Relaxed structures from a DFT study of an O vacancy near the interface of SiO2 on Si0.5Ge0.5(001) strained to Si

They can include metastable forms and reference structures, such as a clean host or a free molecule. Learned potentials proposed many of the starting structures, and made any amorphous part.

A periodic cell (Ge44H6O68Si89, charge +2), relaxed in r2SCAN:
207
Lattice="10.8886 0 0 0 10.8886 0 0.5626 0.159 30.5215" pbc="T T T"
O 2.86 8.163 0.122
O 8.353 2.67 0.284
Si 4.389 4.088 0.627
Si 1.694 7.076 0.551
Si 3.947 9.321 0.585
Si 1.295 1.24 0.685
Si 9.127 9.072 0.739
Si 7.281 1.518 0.775
Si 7.481 7.327 0.766
Si 9.39 3.798 0.894
Si 2.801 5.384 1.848
Ge 5.608 8.229 1.936
Ge 0.128 8.202 1.95
Si 2.809 10.88 1.97
Ge 5.696 2.756 2.063
Si 8.259 5.494 2.051
Si 8.291 10.801 2.123
Ge 0.105 2.644 2.165
Ge 4.191 6.764 3.286
Ge 4.194 1.368 3.364
Si 1.525 4.09 3.381
Ge 9.7 6.788 3.434
Si 1.481 9.548 3.39
Ge 9.623 1.27 3.544
Si 6.971 4.143 3.485
Si 6.87 9.55 3.475
Si 2.862 8.178 4.734
Si 2.87 2.766 4.79
Ge 5.527 5.443 4.841
Si 8.295 8.195 4.802
Si 8.306 2.761 4.858
Ge 0.165 5.396 4.854
Ge 0.146 10.805 4.917
Ge 5.522 10.892 4.873
Ge 1.533 1.383 6.216
Ge 6.946 1.395 6.242
Si 4.17 4.094 6.231
Si 9.651 4.072 6.248
Ge 1.554 6.825 6.205
Ge 6.958 6.827 6.216
Si 4.142 9.511 6.21
Si 9.601 9.498 6.261
Si 2.854 5.436 7.65
Si 8.291 5.419 7.624
Ge 5.562 8.218 7.638
Ge 11.026 8.182 7.642
Si 2.833 10.863 7.632
Si 8.28 10.877 7.649
Ge 0.144 2.747 7.668
Ge 5.57 2.787 7.655
Ge 4.168 1.379 9.009
Si 1.529 4.096 9.046
Ge 9.633 6.788 9.025
Si 1.495 9.545 9.04
Si 6.934 9.561 9.044
Ge 9.618 1.364 9.065
Si 6.966 4.111 9.052
Ge 4.189 6.823 9.058
Si 8.285 8.191 10.402
Ge 5.545 10.917 10.447
Si 2.872 2.766 10.452
Si 8.287 2.775 10.475
Ge 5.591 5.439 10.48
Ge 11.021 5.408 10.454
Si 2.839 8.229 10.456
Ge 11.014 10.863 10.485
Ge 1.523 6.804 11.843
Si 9.583 9.504 11.82
Si 4.151 9.607 11.842
Ge 1.544 1.385 11.854
Ge 6.902 1.425 11.875
Si 4.205 4.096 11.866
Si 9.645 4.095 11.87
Ge 6.99 6.842 11.868
Ge 10.949 8.144 13.22
Ge 5.569 8.289 13.192
Si 8.219 10.841 13.186
Ge 11.049 2.762 13.263
Si 2.891 5.441 13.259
Si 8.332 5.444 13.285
Si 2.853 10.92 13.325
Ge 5.545 2.815 13.375
Ge 9.603 1.289 14.517
Ge 4.237 6.905 14.602
Si 1.443 9.486 14.558
Si 1.559 4.112 14.653
Si 7.008 4.171 14.727
Si 6.894 9.583 14.665
Ge 4.152 1.426 14.826
Ge 9.633 6.8 14.76
Si 10.924 10.753 15.882
Si 8.363 2.696 15.975
Si 2.781 8.209 15.974
Ge 11.109 5.412 16.12
Ge 5.79 5.746 16.061
Si 8.248 8.267 16.053
Si 2.984 3.024 16.209
Ge 5.601 10.926 16.188
O 1.057 0.862 16.682
Si 10.07 3.621 17.273
Si 4.206 4.648 17.295
Si 7.308 1.2 17.427
Si 1.815 6.623 17.41
Si 3.967 9.633 17.367
Si 9.413 9.773 17.354
O 2.289 2.69 17.712
Ge 6.934 7.188 17.706
Si 0.802 2.022 17.785
O 3.063 5.675 17.902
O 8.408 10.963 17.906
H 3.07 10.573 18.096
O 5.039 3.997 18.529
H 9.64 4.018 18.625
O 6.828 2.041 18.75
O 1.12 7.251 18.748
O 9.991 8.995 18.68
Si 5.364 8.549 18.838
O 0.391 1.303 19.178
Si 6.331 3.47 19.323
O 7.554 4.532 19.405
O 9.595 6.443 19.43
Si 10.624 7.709 19.442
Si 8.008 6.09 19.59
O 6.025 9.811 19.688
O 4.799 7.519 20.007
Si 10.853 1.212 20.726
O 5.772 3.264 20.817
O 4.719 0.878 21.048
O 9.249 1.067 20.974
O 10.956 8.162 20.957
Si 5.615 10.435 21.128
O 7.707 6.455 21.167
O 3.126 2.915 21.272
O 0.481 2.577 21.437
O 0.655 10.769 21.364
Si 4.626 2.393 21.523
Si 4.535 7.789 21.58
O 3.124 7.082 21.943
O 4.619 9.376 21.862
O 6.976 10.773 21.91
Si 10.898 9.409 21.984
Si 1.785 3.2 22.135
Si 8.523 0.232 22.179
O 1.653 4.833 22.201
O 9.347 9.728 22.359
Si 7.035 6.372 22.628
O 5.633 7.148 22.567
Si 2.514 5.974 22.916
O 6.604 4.832 23.012
O 4.971 2.681 23.107
O 0.838 8.999 23.306
O 8.623 1.124 23.52
O 2.025 2.582 23.609
Si 5.367 4.106 23.683
O 3.844 5.169 23.688
O 7.921 6.956 23.834
O 1.735 6.658 24.134
H 1.296 2.455 24.222
Si 0.842 7.97 24.546
O 10.246 7.479 24.869
Si 8.057 1.192 25.056
Si 8.73 7.111 25.235
O 5.287 4.229 25.29
Si 3.931 5.13 25.423
O 7.375 10.605 25.352
O 1.483 8.655 25.838
O 2.638 4.371 25.924
O 4.135 6.607 25.934
O 9.431 1.375 25.959
O 8.716 5.676 25.998
O 8.113 8.251 26.22
O 5.58 8.775 26.259
Si 7.045 9.462 26.444
H 2.899 10.656 26.458
O 0.805 2.623 26.626
Si 4.657 7.698 27.031
Si 2.24 9.47 27.012
Si 10.199 2.164 27.133
Si 2.044 3.509 27.165
O 9.401 3.528 27.505
Si 9.018 5.108 27.486
O 3.366 8.455 27.634
O 3.227 2.577 27.736
O 5.322 4.183 27.934
O 7.04 10.166 27.915
O 10.27 5.973 28.091
O 5.499 6.844 28.122
O 1.167 9.93 28.133
O 5.482 1.453 28.238
O 1.635 4.581 28.282
O 10.391 1.136 28.372
O 7.681 5.308 28.371
Si 4.638 2.807 28.494
Si 6.102 5.431 28.651
Si 6.237 0.211 28.973
Si 0.59 5.516 29.078
Si 11.036 10.722 29.104
O 1.443 6.73 29.726
O 9.913 9.696 29.678
O 5.149 10.184 29.767
H 7.76 7.24 29.857
O 7.292 0.884 29.987
H 2.395 2.252 30.144
O 4.429 3.103 30.078
O 10.804 4.601 30.202
O 5.824 5.323 30.249
O 0.899 0.305 30.453

A periodic cell (Ge44H6O68Si89, charge +2), relaxed in r2SCAN:
207
Lattice="10.8886 0 0 0 10.8886 0 0.5626 0.159 30.5215" pbc="T T T"
O 2.861 8.19 0.116
O 8.379 2.694 0.23
Si 4.374 4.173 0.632
Si 1.695 7.11 0.551
Si 3.934 9.36 0.566
Si 1.27 1.289 0.656
Si 7.272 1.57 0.704
Si 7.487 7.376 0.714
Si 9.133 9.137 0.669
Si 9.451 3.809 0.802
Si 2.778 0.017 1.948
Si 2.784 5.424 1.878
Ge 0.121 8.259 1.924
Ge 5.609 8.256 1.909
Ge 5.711 2.813 2.03
Si 8.298 5.522 1.963
Si 8.273 10.843 2.076
Ge 0.091 2.66 2.172
Ge 4.196 1.403 3.315
Ge 4.202 6.795 3.279
Si 1.515 4.105 3.382
Si 7.014 4.175 3.435
Ge 9.703 6.816 3.389
Si 1.481 9.57 3.381
Si 6.873 9.573 3.442
Ge 9.604 1.284 3.526
Si 2.865 8.195 4.735
Ge 5.516 0.026 4.841
Si 2.875 2.777 4.78
Ge 0.153 5.42 4.84
Ge 5.554 5.456 4.815
Si 8.295 8.209 4.779
Si 8.304 2.78 4.851
Ge 0.135 10.82 4.907
Ge 1.538 1.385 6.201
Ge 6.944 1.399 6.225
Si 4.192 4.099 6.207
Si 9.656 4.081 6.238
Ge 1.558 6.827 6.195
Ge 6.969 6.833 6.204
Si 4.152 9.527 6.195
Si 9.606 9.498 6.248
Si 2.865 5.431 7.642
Si 8.295 5.417 7.627
Ge 0.14 8.176 7.643
Ge 5.563 8.219 7.631
Si 2.835 10.861 7.632
Si 8.279 10.875 7.643
Ge 0.148 2.747 7.663
Ge 5.571 2.781 7.657
Ge 4.175 1.366 9.011
Si 1.544 4.08 9.04
Si 6.976 4.097 9.05
Ge 9.645 6.773 9.028
Si 1.506 9.53 9.038
Si 6.941 9.548 9.04
Ge 9.628 1.354 9.057
Ge 4.2 6.812 9.053
Si 8.287 8.168 10.411
Si 2.878 2.746 10.466
Si 8.295 2.753 10.488
Ge 5.598 5.419 10.487
Ge 11.032 5.384 10.465
Si 2.844 8.205 10.469
Ge 11.019 10.845 10.489
Ge 5.547 10.892 10.459
Si 9.594 9.475 11.822
Ge 1.555 1.353 11.861
Ge 6.909 1.396 11.882
Si 4.22 4.068 11.875
Si 9.66 4.064 11.885
Ge 1.54 6.769 11.856
Ge 7.002 6.808 11.88
Si 4.166 9.567 11.859
Ge 10.95 8.101 13.232
Ge 5.573 8.232 13.23
Si 8.216 10.794 13.194
Ge 11.063 2.721 13.294
Si 2.91 5.404 13.285
Si 8.341 5.407 13.314
Si 2.861 10.881 13.345
Ge 5.557 2.783 13.397
Ge 9.598 1.237 14.517
Si 1.458 9.426 14.563
Si 1.59 4.067 14.678
Ge 4.265 6.832 14.657
Si 6.914 9.522 14.687
Ge 4.17 1.381 14.839
Si 7.019 4.133 14.762
Ge 9.643 6.76 14.788
Si 10.934 10.704 15.877
Si 8.376 2.641 15.995
Si 2.789 8.15 15.995
Ge 11.128 5.365 16.143
Si 8.259 8.214 16.11
Ge 5.82 5.688 16.157
Ge 5.611 10.862 16.198
Si 3.029 2.984 16.25
O 1.086 0.881 16.556
Si 10.085 3.573 17.285
Si 7.31 1.139 17.439
Si 4.237 4.583 17.409
Si 1.827 6.573 17.45
Si 3.978 9.572 17.38
Si 9.442 9.732 17.393
Si 0.819 1.96 17.742
O 2.307 2.626 17.726
Ge 6.966 7.135 17.808
O 3.07 5.621 17.935
O 8.414 10.909 17.918
H 3.069 10.526 18.076
H 9.665 3.958 18.642
O 6.788 1.972 18.731
O 5.014 3.949 18.685
O 10.001 8.935 18.705
O 1.127 7.212 18.768
Si 5.337 8.49 18.899
O 0.373 1.129 19.049
Si 6.328 3.363 19.422
O 7.56 4.426 19.41
O 9.619 6.377 19.453
Si 10.636 7.654 19.488
Si 8.054 5.96 19.694
O 5.951 9.778 19.715
O 4.748 7.455 20.027
Si 10.993 1.175 20.647
O 5.898 3.046 20.926
O 9.399 1.124 20.984
O 10.967 8.13 20.989
O 0.752 2.548 21.163
Si 5.702 10.312 21.237
O 4.718 0.697 21.307
O 7.842 6.204 21.291
O 0.775 10.722 21.275
O 3.334 2.88 21.577
Si 4.615 7.562 21.651
Si 4.788 2.245 21.788
O 7.127 10.773 21.797
O 1.67 4.88 21.989
O 3.099 7.178 22.046
Si 10.988 9.421 21.974
Si 1.85 3.258 22.108
O 5.029 9.081 22.061
Si 8.632 0.282 22.153
O 5.574 6.512 22.403
O 9.462 9.797 22.375
Si 7.066 5.988 22.713
Si 2.435 5.975 22.903
O 7.087 4.439 23.227
O 5.322 2.379 23.312
O 0.914 9.055 23.309
O 8.599 1.179 23.489
O 1.562 2.697 23.594
O 3.613 5.147 23.652
O 7.67 6.925 23.887
O 1.471 6.599 24.037
Si 6.366 3.298 24.175
H 2.021 3.093 24.341
Si 0.712 7.955 24.475
O 10.05 7.612 24.657
Si 7.86 1.486 24.899
O 5.449 4.152 25.237
Si 4.066 4.999 25.187
Si 8.578 7.282 25.174
O 7.042 11.011 25.365
O 2.832 4.151 25.83
O 4.221 6.473 25.84
O 9.092 1.757 25.942
O 1.268 8.534 25.863
O 8.024 8.581 25.992
O 8.64 5.957 26.129
O 5.476 8.844 26.143
H 2.788 10.544 26.239
Si 6.869 9.684 26.303
O 0.727 2.718 26.601
Si 4.611 7.666 26.868
Si 2.143 9.405 26.9
Si 10.093 2.331 27.066
Si 2.006 3.583 27.089
O 3.289 8.384 27.479
O 9.42 3.733 27.552
Si 8.948 5.288 27.563
O 6.903 10.257 27.838
O 3.049 2.661 27.922
O 5.208 4.249 27.954
O 1.553 4.84 27.992
O 5.47 6.93 28.049
O 1.162 9.988 28.066
O 10.279 1.161 28.198
O 5.367 1.536 28.23
O 10.138 6.147 28.292
O 7.582 5.34 28.425
Si 4.527 2.885 28.53
Si 5.997 5.514 28.624
Si 6.157 0.295 28.925
Si 0.578 5.582 29.03
Si 11.002 10.814 28.975
O 9.914 9.778 29.625
O 1.446 6.745 29.753
H 7.732 7.3 29.813
O 5.111 10.262 29.771
O 7.247 0.959 29.923
O 4.43 3.152 30.133
O 10.965 4.5 30.124
H 2.436 2.385 30.24
O 5.706 5.455 30.233
O 0.859 0.471 30.309

A periodic cell (Ge44H6O68Si89), relaxed in r2SCAN:
207
Lattice="10.8886 0 0 0 10.8886 0 0.5626 0.159 30.5215" pbc="T T T"
O 2.89 8.173 0.112
O 8.401 2.683 0.226
Si 1.721 7.101 0.58
Si 3.953 9.347 0.591
Si 1.302 1.3 0.694
Si 7.292 1.565 0.731
Si 4.401 4.162 0.665
Si 7.517 7.38 0.737
Si 9.166 9.133 0.705
Si 9.463 3.8 0.825
Si 2.8 5.409 1.883
Ge 0.155 8.249 1.941
Ge 5.631 8.252 1.923
Si 8.321 5.516 1.97
Si 2.798 10.894 1.962
Ge 5.743 2.81 2.05
Si 8.287 10.837 2.085
Ge 0.096 2.653 2.193
Ge 4.217 1.395 3.334
Ge 4.222 6.781 3.297
Si 1.534 4.097 3.404
Ge 9.723 6.807 3.407
Si 1.504 9.566 3.413
Si 7.042 4.175 3.466
Si 6.892 9.569 3.465
Ge 9.614 1.27 3.555
Si 2.887 8.187 4.732
Si 2.898 2.771 4.78
Ge 0.171 5.412 4.849
Ge 5.569 5.444 4.822
Si 8.316 8.203 4.778
Si 8.328 2.773 4.855
Ge 0.153 10.814 4.915
Ge 5.535 10.906 4.851
Ge 1.56 1.385 6.215
Ge 6.965 1.399 6.239
Si 4.207 4.088 6.228
Ge 1.58 6.826 6.207
Ge 6.99 6.83 6.213
Si 4.168 9.515 6.21
Si 9.674 4.072 6.256
Si 9.623 9.488 6.263
Si 2.879 5.424 7.633
Si 8.309 5.41 7.617
Ge 0.158 8.172 7.638
Ge 5.588 8.214 7.625
Si 2.849 10.854 7.621
Si 8.296 10.867 7.633
Ge 0.172 2.743 7.66
Ge 5.591 2.775 7.655
Ge 4.191 1.354 9.014
Si 1.561 4.079 9.049
Ge 9.662 6.763 9.029
Si 1.522 9.528 9.044
Si 6.961 9.545 9.047
Ge 9.645 1.345 9.058
Si 6.995 4.093 9.057
Ge 4.218 6.805 9.053
Si 2.898 2.739 10.445
Si 2.866 8.203 10.447
Si 8.31 8.163 10.392
Ge 5.563 10.883 10.445
Si 8.317 2.748 10.468
Ge 5.612 5.412 10.471
Ge 11.045 5.375 10.452
Ge 11.033 10.838 10.476
Ge 1.556 6.769 11.843
Si 9.609 9.468 11.817
Ge 1.573 1.351 11.855
Ge 6.93 1.39 11.872
Si 4.234 4.06 11.869
Si 9.677 4.056 11.883
Ge 7.02 6.805 11.868
Si 4.182 9.559 11.856
Ge 10.97 8.098 13.209
Ge 5.594 8.227 13.202
Si 8.233 10.789 13.176
Ge 11.083 2.72 13.269
Si 2.923 5.401 13.258
Si 8.354 5.401 13.288
Si 2.876 10.874 13.321
Ge 5.576 2.776 13.372
Ge 9.622 1.23 14.504
Ge 4.285 6.828 14.635
Si 1.472 9.422 14.552
Si 1.607 4.067 14.663
Si 7.035 4.125 14.743
Si 6.927 9.516 14.672
Ge 4.187 1.375 14.824
Ge 9.659 6.756 14.766
Si 10.951 10.697 15.859
Si 8.389 2.635 15.968
Si 2.808 8.143 15.971
Ge 11.141 5.364 16.115
Ge 5.834 5.676 16.13
Si 8.277 8.207 16.082
Si 3.045 2.979 16.219
Ge 5.625 10.855 16.178
O 1.107 0.852 16.573
Si 10.1 3.567 17.256
Si 7.326 1.133 17.413
Si 4.25 4.576 17.379
Si 1.843 6.564 17.419
Si 3.995 9.561 17.364
Si 9.452 9.726 17.364
Si 0.836 1.964 17.721
O 2.323 2.627 17.707
Ge 6.978 7.13 17.783
O 3.085 5.614 17.923
O 8.43 10.905 17.909
H 3.091 10.507 18.077
H 9.681 3.948 18.616
O 6.808 1.964 18.717
O 5.024 3.944 18.668
O 1.144 7.202 18.749
O 10.012 8.932 18.689
Si 5.354 8.478 18.877
O 0.4 1.161 19.057
Si 6.34 3.357 19.395
O 7.572 4.422 19.41
O 9.634 6.372 19.449
Si 10.651 7.649 19.456
Si 8.062 5.963 19.67
O 5.971 9.763 19.714
O 4.773 7.449 20.027
Si 11.007 1.18 20.643
O 5.909 3.04 20.905
O 9.414 1.123 20.985
O 10.986 8.125 20.964
O 0.759 2.54 21.206
Si 5.719 10.302 21.224
O 4.733 0.688 21.304
O 7.859 6.199 21.28
O 0.785 10.72 21.266
O 3.35 2.867 21.584
Si 4.642 7.557 21.644
Si 4.811 2.237 21.774
O 7.139 10.772 21.796
Si 11 9.411 21.949
O 1.694 4.873 22.002
Si 8.647 0.274 22.145
Si 1.873 3.251 22.127
O 3.127 7.17 22.051
O 5.048 9.077 22.062
O 5.598 6.512 22.412
O 9.473 9.785 22.356
Si 7.093 5.984 22.703
Si 2.461 5.971 22.909
O 7.111 4.435 23.222
O 5.351 2.372 23.298
O 0.925 9.047 23.287
O 8.619 1.159 23.489
O 1.605 2.702 23.621
O 3.633 5.142 23.664
O 7.706 6.913 23.883
O 1.491 6.601 24.036
Si 6.391 3.29 24.166
H 2.063 3.109 24.363
Si 0.734 7.962 24.467
O 10.074 7.619 24.664
Si 7.886 1.476 24.902
O 5.472 4.138 25.23
Si 4.091 4.991 25.199
Si 8.602 7.276 25.179
O 7.067 11.003 25.374
O 2.857 4.147 25.846
O 4.255 6.468 25.839
O 1.304 8.556 25.84
O 9.126 1.755 25.931
O 8.04 8.575 25.992
O 8.67 5.953 26.132
O 5.495 8.839 26.157
Si 6.889 9.681 26.323
H 2.832 10.542 26.265
O 0.754 2.715 26.613
Si 4.634 7.656 26.882
Si 2.167 9.404 26.909
Si 10.118 2.323 27.073
Si 2.031 3.581 27.113
O 9.436 3.726 27.541
O 3.301 8.365 27.476
Si 8.973 5.283 27.573
O 6.925 10.254 27.849
O 3.076 2.658 27.938
O 5.233 4.239 27.955
O 1.573 4.84 28.003
O 5.491 6.917 28.054
O 1.17 9.98 28.055
O 10.294 1.144 28.187
O 5.385 1.52 28.227
O 10.166 6.137 28.291
O 7.601 5.334 28.418
Si 4.559 2.874 28.549
Si 6.018 5.501 28.644
Si 6.174 0.287 28.951
Si 11.03 10.815 28.992
Si 0.599 5.574 29.058
O 9.954 9.786 29.651
O 1.465 6.738 29.77
H 7.762 7.313 29.832
O 5.128 10.248 29.779
O 7.262 0.964 29.932
O 4.484 3.137 30.143
O 10.973 4.481 30.124
O 5.727 5.441 30.242
O 0.924 0.506 30.275
H 2.483 2.42 30.313

A periodic cell (Ge44H6O68Si89), relaxed in HSE06:
207
Lattice="10.8886 0 0 0 10.8886 0 0.5626 0.159 30.5215" pbc="T T T"
O 2.874 8.173 0.131
O 8.374 2.691 0.248
Si 1.707 7.101 0.593
Si 3.935 9.345 0.609
Si 1.288 1.284 0.697
Si 7.271 1.569 0.743
Si 4.387 4.177 0.669
Si 9.152 9.141 0.716
Si 9.44 3.803 0.841
Si 7.507 7.382 0.759
Si 2.791 5.42 1.895
Ge 5.617 8.252 1.935
Si 8.302 5.518 1.99
Ge 0.136 8.25 1.951
Si 2.772 10.883 1.977
Ge 5.717 2.812 2.057
Si 8.267 10.84 2.093
Ge 0.086 2.652 2.192
Ge 4.191 1.395 3.339
Ge 4.207 6.787 3.311
Si 1.522 4.1 3.405
Ge 9.706 6.81 3.419
Si 1.484 9.561 3.428
Si 7.019 4.176 3.474
Si 6.876 9.572 3.472
Ge 9.598 1.273 3.558
Si 2.87 8.188 4.743
Si 2.878 2.774 4.785
Ge 5.55 5.446 4.831
Si 8.297 8.208 4.784
Si 8.309 2.776 4.857
Ge 0.157 5.412 4.852
Ge 0.132 10.816 4.921
Ge 5.514 10.91 4.855
Ge 1.54 1.388 6.219
Ge 6.947 1.401 6.24
Si 4.185 4.09 6.232
Ge 1.563 6.825 6.213
Ge 6.972 6.833 6.218
Si 4.148 9.52 6.215
Si 9.654 4.074 6.257
Si 9.601 9.491 6.268
Si 2.86 5.424 7.638
Si 8.291 5.411 7.617
Ge 5.568 8.218 7.627
Ge 11.027 8.174 7.637
Si 2.83 10.856 7.622
Si 8.276 10.868 7.635
Ge 0.151 2.746 7.661
Ge 5.572 2.777 7.654
Ge 4.172 1.357 9.012
Si 1.541 4.081 9.05
Ge 9.642 6.766 9.028
Si 1.502 9.53 9.041
Si 6.942 9.548 9.048
Ge 9.623 1.349 9.058
Si 6.977 4.095 9.055
Ge 4.197 6.809 9.055
Si 2.878 2.742 10.441
Ge 11.026 5.38 10.45
Si 2.842 8.207 10.444
Si 8.289 8.166 10.388
Ge 5.544 10.887 10.444
Si 8.294 2.751 10.466
Ge 5.594 5.414 10.466
Ge 11.013 10.84 10.471
Ge 1.553 1.351 11.849
Ge 1.535 6.774 11.843
Si 9.587 9.471 11.81
Si 4.157 9.565 11.849
Ge 6.909 1.394 11.873
Si 4.213 4.063 11.861
Si 9.653 4.06 11.876
Ge 6.999 6.808 11.864
Si 2.906 5.403 13.249
Ge 10.947 8.106 13.206
Ge 5.568 8.23 13.192
Si 8.213 10.788 13.169
Ge 11.061 2.723 13.256
Si 8.331 5.403 13.279
Si 2.854 10.876 13.316
Ge 5.549 2.78 13.367
Ge 9.604 1.233 14.492
Si 1.586 4.069 14.646
Ge 4.261 6.832 14.629
Si 1.453 9.429 14.551
Si 7.011 4.13 14.732
Si 6.901 9.517 14.66
Ge 4.161 1.376 14.819
Ge 9.632 6.761 14.757
Si 8.365 2.637 15.946
Si 10.926 10.7 15.853
Si 2.788 8.146 15.966
Ge 11.121 5.368 16.09
Ge 5.812 5.682 16.122
Si 8.238 8.204 16.072
Si 3.012 2.982 16.208
Ge 5.603 10.855 16.167
O 1.069 0.84 16.597
Si 10.072 3.576 17.226
Si 9.418 9.723 17.339
Si 7.306 1.138 17.393
Si 4.222 4.577 17.363
Si 1.819 6.563 17.404
Si 3.978 9.561 17.361
Si 0.802 1.977 17.717
O 2.287 2.637 17.689
Ge 6.95 7.129 17.785
O 3.06 5.615 17.904
O 8.407 10.909 17.883
H 3.074 10.509 18.066
O 5.003 3.945 18.645
H 9.642 3.974 18.577
O 6.788 1.977 18.691
O 1.109 7.196 18.727
O 9.982 8.921 18.652
Si 5.33 8.483 18.884
O 0.362 1.214 19.069
Si 6.314 3.359 19.378
O 7.543 4.423 19.407
Si 10.622 7.653 19.435
O 9.606 6.378 19.451
Si 8.038 5.96 19.671
O 5.939 9.769 19.717
O 4.756 7.459 20.037
Si 10.979 1.209 20.654
O 5.872 3.035 20.882
O 10.965 8.151 20.931
O 9.39 1.152 21.006
O 0.735 2.557 21.231
Si 5.697 10.308 21.226
O 4.709 0.69 21.311
O 7.837 6.189 21.28
O 0.756 10.741 21.251
O 3.326 2.869 21.598
Si 4.631 7.566 21.652
Si 4.788 2.24 21.77
O 7.118 10.779 21.786
Si 10.975 9.427 21.922
O 1.68 4.881 22.022
Si 8.622 0.281 22.146
Si 1.855 3.26 22.145
O 3.119 7.174 22.057
O 5.032 9.086 22.068
O 9.449 9.793 22.331
O 5.594 6.533 22.423
Si 7.085 5.991 22.709
Si 2.443 5.987 22.919
O 7.089 4.446 23.236
O 5.344 2.379 23.284
O 0.898 9.06 23.257
O 8.589 1.14 23.505
O 1.591 2.711 23.637
O 3.61 5.164 23.681
O 7.717 6.915 23.88
O 1.467 6.629 24.03
Si 6.368 3.294 24.167
H 2.039 3.125 24.378
Si 0.719 7.996 24.453
O 10.063 7.661 24.682
Si 7.862 1.478 24.912
O 5.438 4.127 25.23
Si 4.069 4.995 25.211
Si 8.595 7.294 25.182
O 7.041 11.016 25.403
O 1.311 8.612 25.803
O 9.102 1.774 25.933
O 2.828 4.163 25.856
O 4.249 6.465 25.854
O 8.01 8.584 25.991
O 8.677 5.974 26.133
O 5.475 8.841 26.177
Si 6.864 9.687 26.339
H 2.839 10.576 26.305
O 0.735 2.722 26.627
Si 4.611 7.657 26.894
Si 2.155 9.426 26.908
Si 10.096 2.331 27.075
Si 2.012 3.587 27.123
O 9.418 3.737 27.538
O 3.272 8.366 27.469
Si 8.965 5.296 27.571
O 3.067 2.671 27.936
O 6.893 10.257 27.866
O 5.237 4.236 27.964
O 1.553 4.834 28.025
O 1.137 9.98 28.045
O 5.457 6.916 28.071
O 10.271 1.146 28.182
O 5.36 1.524 28.258
O 10.158 6.14 28.297
O 7.588 5.361 28.404
Si 4.543 2.885 28.559
Si 6.007 5.506 28.648
Si 6.152 0.291 28.971
Si 11.008 10.818 28.989
Si 0.58 5.575 29.073
O 9.939 9.793 29.664
O 1.453 6.728 29.79
O 5.112 10.254 29.805
O 7.242 0.966 29.948
H 7.759 7.303 29.856
O 4.446 3.168 30.147
O 10.939 4.495 30.14
O 5.729 5.441 30.246
O 0.911 0.51 30.263
H 2.504 2.387 30.324
